Relaxed structures from a DFT study of these cases:
- H2 adsorbed on Cu2O(100) with 5.6 bridging OH per nm² (a model of copper's native oxide), carrying the product of Mo(CO)6 → Mo(CO)5* + CO
- the reaction Mo(CO)5* + H2 → Mo(CO)5(H2) (which leaves the surface) on Cu2O(100) with 5.6 bridging OH per nm² (a model of copper's native oxide), carrying the product of Mo(CO)6 → Mo(CO)5* + CO
- the reaction Mo(CO)5* + H2 → Mo(CO)4(H2)* + CO on Cu2O(100) with 5.6 bridging OH per nm² (a model of copper's native oxide), carrying the product of Mo(CO)6 → Mo(CO)5* + CO

They can include metastable forms and reference structures, such as a clean host or a free molecule. Learned potentials proposed many of the starting structures, and made any amorphous part.

A slab (C5Cu64H18MoO45), relaxed in r2SCAN+rVV10 with the first 56 atoms held:
133
Lattice="11.9648 0 0 0 11.9648 0 0 0 30" pbc="T T F"
H 2.984 0.804 6.008
H 8.967 0.816 6.012
H 5.975 3.802 6.002
H 11.955 3.81 6.005
H 2.991 6.791 6.003
H 8.97 6.787 6
H 5.982 9.79 6.003
H 11.963 9.783 6.015
O 5.976 2.989 6.521
O 11.957 2.994 6.521
O 2.989 5.976 6.522
O 8.971 5.975 6.521
O 5.98 8.975 6.521
O 11.962 8.967 6.53
O 2.984 11.954 6.526
O 8.966 11.963 6.525
Cu 1.565 0.014 7.71
Cu 4.402 0.014 7.711
Cu 7.549 0.019 7.712
Cu 10.384 0.017 7.71
Cu 1.411 3.013 7.706
Cu 4.558 3.011 7.706
Cu 7.394 3.013 7.707
Cu 10.54 3.014 7.707
Cu 1.57 6.001 7.707
Cu 4.406 5.999 7.709
Cu 7.552 5.999 7.706
Cu 10.388 6.001 7.708
Cu 1.416 8.988 7.714
Cu 4.563 8.997 7.707
Cu 7.397 8.995 7.708
Cu 10.542 8.988 7.713
O 5.975 0.001 8.656
O 2.984 2.989 8.651
O 8.967 2.991 8.653
O 5.98 5.982 8.652
O 11.962 5.983 8.652
O 2.992 8.972 8.655
O 8.968 8.971 8.656
O 11.957 11.963 8.655
Cu 2.983 1.487 9.713
Cu 5.978 1.505 9.71
Cu 8.969 1.488 9.714
Cu 11.959 1.503 9.708
Cu 2.985 4.491 9.708
Cu 5.98 4.481 9.716
Cu 8.97 4.493 9.71
Cu 11.96 4.482 9.714
Cu 2.989 7.469 9.715
Cu 5.978 7.486 9.708
Cu 8.969 7.469 9.718
Cu 11.961 7.485 9.71
Cu 2.986 10.476 9.71
Cu 5.977 10.463 9.717
Cu 8.969 10.476 9.71
Cu 11.958 10.46 9.715
O 0.022 2.989 10.788
O 5.918 2.991 10.789
O 2.988 5.977 10.791
O 8.956 5.98 10.789
O 6.044 8.97 10.794
O 11.953 8.97 10.792
O 2.988 11.962 10.792
O 8.953 11.96 10.788
Cu 7.425 2.984 11.835
Cu 10.472 2.982 11.827
Cu 1.509 8.968 11.822
Cu 4.534 8.967 11.84
Cu 1.494 0.022 11.861
Cu 10.445 0.012 11.858
Cu 1.485 2.986 11.903
Cu 4.45 2.988 11.897
Cu 1.494 5.946 11.86
Cu 4.479 5.975 11.869
Cu 7.47 5.979 11.868
Cu 10.449 5.956 11.857
Cu 7.519 8.971 11.904
Cu 10.5 8.972 11.918
Cu 4.479 11.961 11.869
Cu 7.469 11.959 11.87
O 11.95 0.032 12.912
O 8.95 2.978 12.854
O 11.951 5.93 12.913
O 5.977 5.976 12.936
O 3.015 8.967 12.878
O 5.976 11.961 12.938
O 2.97 2.987 12.989
O 9.011 8.977 12.993
Cu 8.922 1.436 13.846
Cu 8.922 4.527 13.834
Cu 3.026 7.403 13.847
Cu 0.092 7.529 13.799
Cu 0.09 10.401 13.803
Cu 3.026 10.531 13.846
Cu 2.971 1.402 13.912
Cu 5.965 1.569 13.888
Cu 11.865 1.58 13.893
Cu 5.966 4.406 13.888
Cu 11.863 4.381 13.892
Cu 2.972 4.572 13.914
Cu 9.007 7.381 13.902
Cu 5.939 7.545 13.885
Cu 5.937 10.392 13.885
Cu 9.006 10.567 13.914
O 8.858 5.928 15.029
O 0.391 8.964 14.978
O 5.823 8.968 15.046
O 8.856 0.045 15.052
O 5.892 2.987 15.068
O 11.667 2.98 15.072
O 2.904 6.018 15.063
H 1.353 8.966 15.116
O 2.908 11.919 15.059
H 6.666 2.987 15.644
H 9.594 5.847 15.648
H 3.672 11.92 15.649
H 9.596 0.126 15.666
H 3.667 6.019 15.655
H 6.564 8.969 15.667
H 0.375 2.982 15.762
O 8.319 8.965 16.713
C 9.473 8.951 16.722
O 11.389 0.161 17.088
O 11.409 5.747 17.051
C 11.454 6.895 17.069
Mo 11.465 8.937 17.114
C 11.447 10.978 17.099
H 7.971 5.939 17.483
C 1.419 8.927 17.859
H 8.086 5.872 18.215
O 2.44 8.916 18.373
C 10.871 8.911 18.984
O 10.527 8.896 20.082

A slab (C5Cu64H18MoO45), relaxed in r2SCAN+rVV10 with the first 56 atoms held:
133
Lattice="11.9648 0 0 0 11.9648 0 0 0 30" pbc="T T F"
H 2.984 0.804 6.008
H 8.967 0.816 6.012
H 5.975 3.802 6.002
H 11.955 3.81 6.005
H 2.991 6.791 6.003
H 8.97 6.787 6
H 5.982 9.79 6.003
H 11.963 9.783 6.015
O 5.976 2.989 6.521
O 11.957 2.994 6.521
O 2.989 5.976 6.522
O 8.971 5.975 6.521
O 5.98 8.975 6.521
O 11.962 8.967 6.53
O 2.984 11.954 6.526
O 8.966 11.963 6.525
Cu 1.565 0.014 7.71
Cu 4.402 0.014 7.711
Cu 7.549 0.019 7.712
Cu 10.384 0.017 7.71
Cu 1.411 3.013 7.706
Cu 4.558 3.011 7.706
Cu 7.394 3.013 7.707
Cu 10.54 3.014 7.707
Cu 1.57 6.001 7.707
Cu 4.406 5.999 7.709
Cu 7.552 5.999 7.706
Cu 10.388 6.001 7.708
Cu 1.416 8.988 7.714
Cu 4.563 8.997 7.707
Cu 7.397 8.995 7.708
Cu 10.542 8.988 7.713
O 5.975 0.001 8.656
O 2.984 2.989 8.651
O 8.967 2.991 8.653
O 5.98 5.982 8.652
O 11.962 5.983 8.652
O 2.992 8.972 8.655
O 8.968 8.971 8.656
O 11.957 11.963 8.655
Cu 2.983 1.487 9.713
Cu 5.978 1.505 9.71
Cu 8.969 1.488 9.714
Cu 11.959 1.503 9.708
Cu 2.985 4.491 9.708
Cu 5.98 4.481 9.716
Cu 8.97 4.493 9.71
Cu 11.96 4.482 9.714
Cu 2.989 7.469 9.715
Cu 5.978 7.486 9.708
Cu 8.969 7.469 9.718
Cu 11.961 7.485 9.71
Cu 2.986 10.476 9.71
Cu 5.977 10.463 9.717
Cu 8.969 10.476 9.71
Cu 11.958 10.46 9.715
O 0.02 2.989 10.788
O 5.922 2.991 10.789
O 2.992 5.977 10.791
O 8.957 5.98 10.789
O 6.046 8.97 10.793
O 11.953 8.97 10.791
O 2.984 11.962 10.792
O 8.953 11.96 10.787
Cu 7.428 2.988 11.838
Cu 10.472 2.985 11.831
Cu 1.511 8.964 11.818
Cu 4.537 8.963 11.84
Cu 1.49 0.029 11.862
Cu 10.442 0.02 11.86
Cu 1.484 2.985 11.902
Cu 4.452 2.986 11.895
Cu 1.498 5.942 11.86
Cu 4.482 5.974 11.868
Cu 7.474 5.978 11.872
Cu 10.451 5.951 11.856
Cu 7.522 8.965 11.903
Cu 10.499 8.969 11.917
Cu 4.477 11.958 11.866
Cu 7.466 11.956 11.866
O 11.946 0.05 12.914
O 8.952 2.986 12.86
O 11.954 5.921 12.911
O 5.979 5.974 12.937
O 3.016 8.958 12.876
O 5.974 11.955 12.934
O 2.971 2.984 12.985
O 9.014 8.967 12.995
Cu 8.899 1.439 13.843
Cu 8.939 4.531 13.847
Cu 3.026 7.396 13.847
Cu 0.087 7.525 13.79
Cu 0.092 10.415 13.794
Cu 3.041 10.524 13.84
Cu 2.992 1.399 13.908
Cu 5.965 1.564 13.882
Cu 11.868 1.59 13.907
Cu 5.969 4.403 13.887
Cu 11.873 4.378 13.9
Cu 2.971 4.567 13.914
Cu 9.028 7.374 13.91
Cu 5.95 7.542 13.887
Cu 5.953 10.386 13.884
Cu 8.979 10.56 13.91
O 8.804 0.041 15.04
O 8.893 5.928 15.048
O 0.394 8.969 14.956
O 5.845 8.965 15.049
O 5.894 2.983 15.063
O 11.682 2.986 15.091
O 2.906 6.012 15.065
H 1.357 8.967 15.087
O 2.943 11.913 15.053
H 6.669 2.98 15.639
H 3.715 11.909 15.633
H 9.525 0.123 15.676
H 9.641 5.848 15.652
H 3.67 6.012 15.654
H 6.59 8.962 15.665
H 0.399 2.989 15.774
O 8.34 8.898 16.73
C 9.494 8.909 16.729
O 11.225 0.17 17.077
O 11.496 5.767 17.087
C 11.53 6.916 17.084
Mo 11.488 8.96 17.099
C 11.367 10.994 17.077
H 2.222 0.627 17.471
C 1.455 9.042 17.813
H 2.394 0.723 18.188
O 2.486 9.087 18.305
C 10.922 8.944 18.977
O 10.596 8.934 20.081

A slab (C5Cu64H16MoO45), relaxed in r2SCAN+rVV10 with the first 56 atoms held:
131
Lattice="11.9648 0 0 0 11.9648 0 0 0 30" pbc="T T F"
H 2.984 0.804 6.008
H 8.967 0.816 6.012
H 5.975 3.802 6.002
H 11.955 3.81 6.005
H 2.991 6.791 6.003
H 8.97 6.787 6
H 5.982 9.79 6.003
H 11.963 9.783 6.015
O 5.976 2.989 6.521
O 11.957 2.994 6.521
O 2.989 5.976 6.522
O 8.971 5.975 6.521
O 5.98 8.975 6.521
O 11.962 8.967 6.53
O 2.984 11.954 6.526
O 8.966 11.963 6.525
Cu 1.565 0.014 7.71
Cu 4.402 0.014 7.711
Cu 7.549 0.019 7.712
Cu 10.384 0.017 7.71
Cu 1.411 3.013 7.706
Cu 4.558 3.011 7.706
Cu 7.394 3.013 7.707
Cu 10.54 3.014 7.707
Cu 1.57 6.001 7.707
Cu 4.406 5.999 7.709
Cu 7.552 5.999 7.706
Cu 10.388 6.001 7.708
Cu 1.416 8.988 7.714
Cu 4.563 8.997 7.707
Cu 7.397 8.995 7.708
Cu 10.542 8.988 7.713
O 5.975 0.001 8.656
O 2.984 2.989 8.651
O 8.967 2.991 8.653
O 5.98 5.982 8.652
O 11.962 5.983 8.652
O 2.992 8.972 8.655
O 8.968 8.971 8.656
O 11.957 11.963 8.655
Cu 2.983 1.487 9.713
Cu 5.978 1.505 9.71
Cu 8.969 1.488 9.714
Cu 11.959 1.503 9.708
Cu 2.985 4.491 9.708
Cu 5.98 4.481 9.716
Cu 8.97 4.493 9.71
Cu 11.96 4.482 9.714
Cu 2.989 7.469 9.715
Cu 5.978 7.486 9.708
Cu 8.969 7.469 9.718
Cu 11.961 7.485 9.71
Cu 2.986 10.476 9.71
Cu 5.977 10.463 9.717
Cu 8.969 10.476 9.71
Cu 11.958 10.46 9.715
O 0.017 2.989 10.789
O 5.922 2.991 10.789
O 2.992 5.977 10.791
O 8.954 5.98 10.789
O 6.045 8.97 10.794
O 11.955 8.97 10.792
O 2.99 11.962 10.792
O 8.954 11.96 10.787
Cu 7.427 2.986 11.839
Cu 10.468 2.985 11.831
Cu 1.513 8.968 11.819
Cu 4.537 8.967 11.843
Cu 1.496 0.028 11.86
Cu 10.446 0.019 11.855
Cu 1.483 2.985 11.901
Cu 4.452 2.986 11.895
Cu 1.498 5.941 11.859
Cu 4.482 5.975 11.869
Cu 7.47 5.978 11.871
Cu 10.448 5.951 11.856
Cu 7.521 8.967 11.903
Cu 10.5 8.967 11.916
Cu 4.481 11.96 11.869
Cu 7.47 11.957 11.87
O 11.951 0.048 12.909
O 8.949 2.983 12.862
O 11.953 5.92 12.909
O 5.978 5.975 12.939
O 3.017 8.967 12.88
O 5.978 11.958 12.938
O 2.97 2.984 12.984
O 9.013 8.966 12.993
Cu 8.929 1.436 13.846
Cu 8.931 4.531 13.846
Cu 3.029 7.402 13.846
Cu 0.087 7.521 13.79
Cu 0.086 10.411 13.79
Cu 3.029 10.532 13.846
Cu 2.974 1.401 13.911
Cu 5.967 1.566 13.887
Cu 11.871 1.59 13.899
Cu 5.967 4.403 13.888
Cu 11.871 4.377 13.898
Cu 2.973 4.568 13.911
Cu 9.021 7.375 13.91
Cu 5.95 7.545 13.888
Cu 5.951 10.39 13.887
Cu 9.019 10.558 13.91
O 8.874 0.039 15.046
O 8.878 5.928 15.046
O 0.393 8.966 14.954
O 5.847 8.967 15.05
O 5.895 2.984 15.067
O 11.68 2.984 15.087
O 2.911 6.014 15.06
H 1.356 8.967 15.082
O 2.912 11.919 15.06
H 6.672 2.984 15.64
H 3.677 11.92 15.649
H 9.615 0.121 15.658
H 9.621 5.845 15.656
H 3.675 6.014 15.65
H 6.593 8.967 15.664
H 0.396 2.984 15.77
O 8.349 8.962 16.722
C 9.502 8.962 16.728
O 11.414 0.186 17.076
O 11.425 5.773 17.072
C 11.482 6.921 17.077
Mo 11.499 8.962 17.102
C 11.476 11.003 17.08
C 1.467 8.959 17.811
O 2.502 8.955 18.297
C 10.932 8.957 18.98
O 10.603 8.955 20.084

A slab (C5Cu64H16MoO45), relaxed in r2SCAN+rVV10 with the first 56 atoms held:
131
Lattice="11.9648 0 0 0 11.9648 0 0 0 30" pbc="T T F"
H 2.984 0.804 6.008
H 8.967 0.816 6.012
H 5.975 3.802 6.002
H 11.955 3.81 6.005
H 2.991 6.791 6.003
H 8.97 6.787 6
H -0.001 9.783 6.015
H 5.982 9.79 6.003
O 5.976 2.989 6.521
O 11.957 2.994 6.521
O 2.989 5.976 6.522
O 8.971 5.975 6.521
O 5.98 8.975 6.521
O 11.962 8.967 6.53
O 2.984 11.954 6.526
O 8.966 11.963 6.525
Cu 1.565 0.014 7.71
Cu 4.402 0.014 7.711
Cu 7.549 0.019 7.712
Cu 10.384 0.017 7.71
Cu 1.411 3.013 7.706
Cu 4.558 3.011 7.706
Cu 7.394 3.013 7.707
Cu 10.54 3.014 7.707
Cu 1.57 6.001 7.706
Cu 4.406 5.999 7.708
Cu 7.552 5.999 7.706
Cu 10.388 6.001 7.708
Cu 1.416 8.988 7.714
Cu 4.563 8.997 7.706
Cu 7.397 8.995 7.708
Cu 10.542 8.988 7.713
O 5.975 0.001 8.656
O 2.984 2.988 8.651
O 8.967 2.99 8.653
O 5.98 5.982 8.652
O 11.962 5.983 8.652
O 2.992 8.972 8.655
O 8.968 8.971 8.656
O 11.957 11.963 8.655
Cu 2.983 1.487 9.714
Cu 5.978 1.505 9.71
Cu 8.969 1.488 9.714
Cu 11.958 1.503 9.708
Cu 2.985 4.491 9.708
Cu 5.98 4.481 9.716
Cu 8.97 4.493 9.71
Cu 11.96 4.482 9.714
Cu 2.989 7.469 9.715
Cu 5.978 7.486 9.708
Cu 8.969 7.469 9.718
Cu 11.961 7.485 9.71
Cu 2.986 10.476 9.71
Cu 5.977 10.464 9.718
Cu 8.969 10.476 9.71
Cu 11.958 10.46 9.715
O 0.016 2.99 10.788
O 5.926 2.99 10.789
O 2.99 5.977 10.791
O 8.953 5.98 10.789
O 6.044 8.971 10.794
O 11.957 8.97 10.792
O 2.987 11.962 10.793
O 8.951 11.96 10.787
Cu 7.43 2.985 11.841
Cu 10.469 2.985 11.833
Cu 1.514 8.967 11.821
Cu 4.536 8.967 11.843
Cu 1.492 0.027 11.86
Cu 10.443 0.018 11.856
Cu 1.483 2.985 11.899
Cu 4.454 2.986 11.893
Cu 1.495 5.942 11.859
Cu 4.48 5.974 11.869
Cu 7.469 5.977 11.871
Cu 10.447 5.952 11.856
Cu 7.521 8.967 11.902
Cu 10.502 8.967 11.915
Cu 4.478 11.96 11.869
Cu 7.467 11.957 11.87
O 11.947 0.045 12.909
O 8.951 2.983 12.866
O 11.951 5.921 12.909
O 5.976 5.973 12.938
O 3.018 8.966 12.882
O 5.975 11.959 12.938
O 2.971 2.984 12.981
O 9.014 8.967 12.99
Cu 8.921 1.435 13.849
Cu 8.929 4.53 13.848
Cu 3.025 7.4 13.847
Cu 0.086 7.524 13.789
Cu 0.084 10.409 13.791
Cu 3.027 10.532 13.847
Cu 2.97 1.401 13.909
Cu 5.962 1.567 13.888
Cu 11.873 1.587 13.9
Cu 5.963 4.401 13.889
Cu 11.874 4.378 13.898
Cu 2.968 4.567 13.909
Cu 9.016 7.375 13.908
Cu 5.951 7.542 13.886
Cu 5.952 10.39 13.887
Cu 9.006 10.557 13.911
O 8.853 0.036 15.047
O 8.87 5.93 15.046
O 0.39 8.966 14.957
O 5.848 8.966 15.047
O 5.886 2.984 15.069
O 11.687 2.983 15.086
O 2.903 6.012 15.06
H 1.352 8.968 15.088
O 2.906 11.92 15.059
H 6.66 2.983 15.644
H 9.589 0.117 15.666
H 9.61 5.851 15.659
H 3.665 6.011 15.652
H 6.594 8.965 15.662
H 3.669 11.922 15.65
H 0.406 2.984 15.767
O 8.338 8.938 16.735
C 9.492 8.937 16.73
O 11.349 0.169 17.109
O 11.433 5.758 17.089
C 11.487 6.905 17.079
Mo 11.488 8.948 17.099
C 11.435 10.988 17.094
C 1.453 8.971 17.817
O 2.482 8.983 18.315
C 10.918 8.931 18.976
O 10.589 8.921 20.079

A slab (C4Cu64H18MoO44), relaxed in r2SCAN+rVV10 with the first 56 atoms held:
131
Lattice="11.9648 0 0 0 11.9648 0 0 0 30" pbc="T T F"
H 2.984 0.804 6.008
H 8.967 0.816 6.012
H 5.975 3.802 6.002
H 11.955 3.81 6.005
H 2.991 6.791 6.003
H 8.97 6.787 6
H -0.001 9.783 6.015
H 5.982 9.79 6.003
O 5.976 2.989 6.521
O 11.957 2.994 6.521
O 2.989 5.976 6.522
O 8.971 5.975 6.521
O 5.98 8.975 6.521
O 11.962 8.967 6.53
O 2.984 11.954 6.526
O 8.966 11.963 6.525
Cu 1.565 0.014 7.71
Cu 4.402 0.014 7.711
Cu 7.549 0.019 7.712
Cu 10.384 0.017 7.71
Cu 1.411 3.013 7.706
Cu 4.558 3.011 7.706
Cu 7.394 3.013 7.707
Cu 10.54 3.014 7.707
Cu 1.57 6.001 7.706
Cu 4.406 5.999 7.708
Cu 7.552 5.999 7.706
Cu 10.388 6.001 7.708
Cu 1.416 8.988 7.714
Cu 4.563 8.997 7.706
Cu 7.397 8.995 7.708
Cu 10.542 8.988 7.713
O 5.975 0.001 8.656
O 2.984 2.988 8.651
O 8.967 2.99 8.653
O 5.98 5.982 8.652
O 11.962 5.983 8.652
O 2.992 8.972 8.655
O 8.968 8.971 8.656
O 11.957 11.963 8.655
Cu 2.983 1.487 9.714
Cu 5.978 1.505 9.71
Cu 8.969 1.488 9.714
Cu 11.958 1.503 9.708
Cu 2.985 4.491 9.708
Cu 5.98 4.481 9.716
Cu 8.97 4.493 9.71
Cu 11.96 4.482 9.714
Cu 2.989 7.469 9.715
Cu 5.978 7.486 9.708
Cu 8.969 7.469 9.718
Cu 11.961 7.485 9.71
Cu 2.986 10.476 9.71
Cu 5.977 10.464 9.718
Cu 8.969 10.476 9.71
Cu 11.958 10.46 9.715
O 0.034 2.988 10.785
O 5.967 2.991 10.79
O 2.99 5.977 10.793
O 8.952 5.979 10.786
O 0.008 8.969 10.793
O 6.059 8.97 10.79
O 2.914 11.962 10.792
O 8.947 11.963 10.789
Cu 7.43 0 11.832
Cu 7.471 3.004 11.848
Cu 10.446 5.968 11.844
Cu 1.524 8.961 11.833
Cu 4.553 8.966 11.839
Cu 4.419 11.963 11.844
Cu 1.517 2.984 11.874
Cu 4.482 2.991 11.875
Cu 10.506 2.975 11.854
Cu 1.494 5.958 11.866
Cu 4.489 5.978 11.865
Cu 7.477 5.983 11.878
Cu 7.542 8.978 11.89
Cu 10.526 8.987 11.924
Cu 1.426 11.951 11.882
Cu 10.411 11.95 11.898
O 8.991 3.007 12.886
O 5.986 5.983 12.942
O 11.938 5.958 12.909
O 3.04 8.958 12.881
O 5.927 11.962 12.891
O 2.999 3.001 12.959
O 9.031 9.015 12.985
O 11.898 11.915 12.971
Cu 8.736 1.461 13.835
Cu 5.909 1.571 13.849
Cu 3.094 7.396 13.847
Cu 0.129 7.54 13.821
Cu 3.048 10.525 13.847
Cu 2.976 1.413 13.89
Cu 0.136 1.551 13.851
Cu 0.078 4.41 13.885
Cu 5.948 4.408 13.885
Cu 3.012 4.581 13.897
Cu 9.005 4.558 13.863
Cu 9.033 7.412 13.881
Cu 5.994 7.554 13.891
Cu 0.195 10.347 13.885
Cu 5.956 10.399 13.863
Cu 8.778 10.607 13.873
O 8.452 0.067 15.006
O 0.315 2.979 15.009
O 5.842 2.981 15.048
O 8.985 5.976 15.045
O 5.916 8.984 15.049
O 2.896 11.927 15.035
O 2.996 6.017 15.068
O 0.524 8.906 15.057
H 1.491 8.865 15.149
H 6.611 2.954 15.63
H 3.786 5.996 15.622
H 9.785 5.961 15.585
H 6.686 9.005 15.633
H 9.105 0.13 15.713
H 11.633 2.889 15.718
H 3.609 11.936 15.684
O 10.957 0.653 16.584
O 8.553 9.041 16.713
C 9.696 9.198 16.744
C 11.241 11.494 16.713
Mo 11.651 9.635 17.065
H 11.723 7.631 17.383
H 0.491 7.84 17.577
C 1.555 10.282 17.615
O 2.537 10.726 18.001
C 11.09 9.998 18.897
O 10.758 10.225 19.979

A slab (C5Cu64H18MoO45), relaxed in r2SCAN+rVV10 with the first 56 atoms held:
133
Lattice="11.9648 0 0 0 11.9648 0 0 0 30" pbc="T T F"
H 2.984 0.804 6.008
H 8.967 0.816 6.012
H 5.975 3.802 6.002
H 11.955 3.81 6.005
H 2.991 6.791 6.003
H 8.97 6.787 6
H 5.982 9.79 6.003
H 11.963 9.783 6.015
O 5.976 2.989 6.521
O 11.957 2.994 6.521
O 2.989 5.976 6.522
O 8.971 5.975 6.521
O 5.98 8.975 6.521
O 11.962 8.967 6.53
O 2.984 11.954 6.526
O 8.966 11.963 6.525
Cu 1.565 0.014 7.71
Cu 4.402 0.014 7.711
Cu 7.549 0.019 7.712
Cu 10.384 0.017 7.71
Cu 1.411 3.013 7.706
Cu 4.558 3.011 7.706
Cu 7.394 3.013 7.707
Cu 10.54 3.014 7.707
Cu 1.57 6.001 7.707
Cu 4.406 5.999 7.709
Cu 7.552 5.999 7.706
Cu 10.388 6.001 7.708
Cu 1.416 8.988 7.714
Cu 4.563 8.997 7.707
Cu 7.397 8.995 7.708
Cu 10.542 8.988 7.713
O 5.975 0.001 8.656
O 2.984 2.989 8.651
O 8.967 2.991 8.653
O 5.98 5.982 8.652
O 11.962 5.983 8.652
O 2.992 8.972 8.655
O 8.968 8.971 8.656
O 11.957 11.963 8.655
Cu 2.983 1.487 9.713
Cu 5.978 1.505 9.71
Cu 8.969 1.488 9.714
Cu 11.959 1.503 9.708
Cu 2.985 4.491 9.708
Cu 5.98 4.481 9.716
Cu 8.97 4.493 9.71
Cu 11.96 4.482 9.714
Cu 2.989 7.469 9.715
Cu 5.978 7.486 9.708
Cu 8.969 7.469 9.718
Cu 11.961 7.485 9.71
Cu 2.986 10.476 9.71
Cu 5.977 10.463 9.717
Cu 8.969 10.476 9.71
Cu 11.958 10.46 9.715
O 0.018 2.99 10.788
O 5.921 2.991 10.789
O 2.991 5.977 10.791
O 8.954 5.98 10.789
O 6.044 8.97 10.793
O 11.956 8.97 10.792
O 2.989 11.962 10.792
O 8.953 11.96 10.787
Cu 7.426 2.987 11.838
Cu 10.469 2.986 11.83
Cu 1.513 8.969 11.82
Cu 4.536 8.968 11.842
Cu 1.495 0.03 11.861
Cu 10.445 0.02 11.857
Cu 1.482 2.986 11.902
Cu 4.451 2.987 11.895
Cu 1.497 5.943 11.859
Cu 4.481 5.975 11.869
Cu 7.47 5.979 11.872
Cu 10.448 5.953 11.856
Cu 7.521 8.97 11.902
Cu 10.5 8.97 11.915
Cu 4.48 11.961 11.869
Cu 7.469 11.959 11.87
O 11.95 0.05 12.91
O 8.949 2.985 12.861
O 11.953 5.923 12.91
O 5.978 5.976 12.939
O 3.017 8.969 12.88
O 5.977 11.961 12.938
O 2.97 2.986 12.985
O 9.013 8.973 12.991
Cu 8.92 1.439 13.846
Cu 8.93 4.533 13.844
Cu 3.025 7.403 13.846
Cu 0.087 7.526 13.788
Cu 0.089 10.414 13.792
Cu 3.028 10.534 13.846
Cu 2.976 1.402 13.912
Cu 5.965 1.569 13.887
Cu 11.86 1.591 13.9
Cu 5.967 4.405 13.89
Cu 11.861 4.378 13.896
Cu 2.969 4.569 13.911
Cu 9.02 7.379 13.904
Cu 5.945 7.545 13.887
Cu 5.946 10.392 13.886
Cu 9.006 10.564 13.909
O 8.853 0.043 15.047
O 8.874 5.933 15.041
O 0.392 8.969 14.956
O 5.837 8.969 15.048
O 5.893 2.987 15.069
O 11.661 2.986 15.085
O 2.901 6.016 15.059
H 1.355 8.968 15.088
O 2.912 11.921 15.061
H 6.668 2.985 15.643
H 9.591 0.124 15.663
H 9.615 5.853 15.654
H 3.662 6.016 15.653
H 6.582 8.969 15.664
H 3.676 11.92 15.65
H 0.371 2.989 15.774
C 9.491 8.939 16.715
O 8.338 8.953 16.71
O 11.379 0.163 17.083
O 11.493 5.749 17.05
C 11.511 6.898 17.058
Mo 11.486 8.941 17.098
C 11.446 10.981 17.087
H 8.205 6.045 17.668
C 1.446 8.963 17.825
H 8.502 5.99 18.347
O 2.474 8.977 18.326
C 10.904 8.909 18.971
O 10.565 8.885 20.071

A slab (C5Cu64H18MoO45), relaxed in r2SCAN+rVV10 with the first 56 atoms held:
133
Lattice="11.9648 0 0 0 11.9648 0 0 0 30" pbc="T T F"
H 2.984 0.804 6.008
H 8.967 0.816 6.012
H 5.975 3.802 6.002
H 11.955 3.81 6.005
H 2.991 6.791 6.003
H 8.97 6.787 6
H 5.982 9.79 6.003
H 11.963 9.783 6.015
O 5.976 2.989 6.521
O 11.957 2.994 6.521
O 2.989 5.976 6.522
O 8.971 5.975 6.521
O 5.98 8.975 6.521
O 11.962 8.967 6.53
O 2.984 11.954 6.526
O 8.966 11.963 6.525
Cu 1.565 0.014 7.71
Cu 4.402 0.014 7.711
Cu 7.549 0.019 7.712
Cu 10.384 0.017 7.71
Cu 1.411 3.013 7.706
Cu 4.558 3.011 7.706
Cu 7.394 3.013 7.707
Cu 10.54 3.014 7.707
Cu 1.57 6.001 7.707
Cu 4.406 5.999 7.709
Cu 7.552 5.999 7.706
Cu 10.388 6.001 7.708
Cu 1.416 8.988 7.714
Cu 4.563 8.997 7.707
Cu 7.397 8.995 7.708
Cu 10.542 8.988 7.713
O 5.975 0.001 8.656
O 2.984 2.989 8.651
O 8.967 2.991 8.653
O 5.98 5.982 8.652
O 11.962 5.983 8.652
O 2.992 8.972 8.655
O 8.968 8.971 8.656
O 11.957 11.963 8.655
Cu 2.983 1.487 9.713
Cu 5.978 1.505 9.71
Cu 8.969 1.488 9.714
Cu 11.959 1.503 9.708
Cu 2.985 4.491 9.708
Cu 5.98 4.481 9.716
Cu 8.97 4.493 9.71
Cu 11.96 4.482 9.714
Cu 2.989 7.469 9.715
Cu 5.978 7.486 9.708
Cu 8.969 7.469 9.718
Cu 11.961 7.485 9.71
Cu 2.986 10.476 9.71
Cu 5.977 10.463 9.717
Cu 8.969 10.476 9.71
Cu 11.958 10.46 9.715
O 0.019 2.99 10.788
O 5.923 2.991 10.789
O 2.991 5.977 10.791
O 8.954 5.98 10.789
O 6.045 8.97 10.793
O 11.953 8.97 10.792
O 2.985 11.962 10.792
O 8.952 11.96 10.787
Cu 7.429 2.988 11.839
Cu 10.471 2.987 11.831
Cu 1.511 8.969 11.82
Cu 4.536 8.969 11.841
Cu 1.49 0.027 11.861
Cu 10.442 0.018 11.858
Cu 1.484 2.985 11.901
Cu 4.453 2.985 11.894
Cu 1.496 5.945 11.859
Cu 4.481 5.975 11.868
Cu 7.47 5.979 11.872
Cu 10.447 5.955 11.856
Cu 7.521 8.968 11.904
Cu 10.499 8.968 11.917
Cu 4.476 11.96 11.869
Cu 7.467 11.958 11.869
O 11.946 0.045 12.913
O 8.951 2.987 12.861
O 11.952 5.928 12.909
O 5.977 5.976 12.938
O 3.017 8.969 12.878
O 5.974 11.96 12.936
O 2.971 2.983 12.984
O 9.012 8.969 12.994
Cu 8.915 1.44 13.844
Cu 8.927 4.533 13.846
Cu 3.027 7.403 13.844
Cu 0.091 7.527 13.793
Cu 0.092 10.41 13.795
Cu 3.024 10.534 13.846
Cu 2.969 1.4 13.912
Cu 5.962 1.567 13.885
Cu 11.871 1.59 13.898
Cu 5.963 4.404 13.887
Cu 11.874 4.383 13.897
Cu 2.972 4.568 13.909
Cu 9.014 7.376 13.911
Cu 5.942 7.546 13.886
Cu 5.942 10.391 13.886
Cu 8.999 10.561 13.91
O 8.84 0.043 15.044
O 8.867 5.93 15.046
O 0.394 8.968 14.963
O 5.832 8.969 15.047
O 5.887 2.985 15.066
O 11.687 2.988 15.083
O 2.909 6.015 15.057
H 1.356 8.967 15.1
O 2.902 11.919 15.062
H 6.663 2.984 15.641
H 3.674 6.015 15.646
H 9.574 0.124 15.665
H 9.608 5.849 15.659
H 6.575 8.969 15.666
H 3.664 11.919 15.654
H 0.407 2.987 15.762
O 8.326 8.962 16.725
C 9.48 8.965 16.72
O 11.352 0.198 17.071
O 11.404 5.787 17.098
C 11.464 6.934 17.09
Mo 11.474 8.977 17.098
C 11.432 11.016 17.071
C 1.428 9.001 17.843
O 2.446 9.016 18.365
C 10.892 8.986 18.971
H 0.828 11.922 19.821
O 10.558 8.992 20.073
H 0.934 11.286 20.188
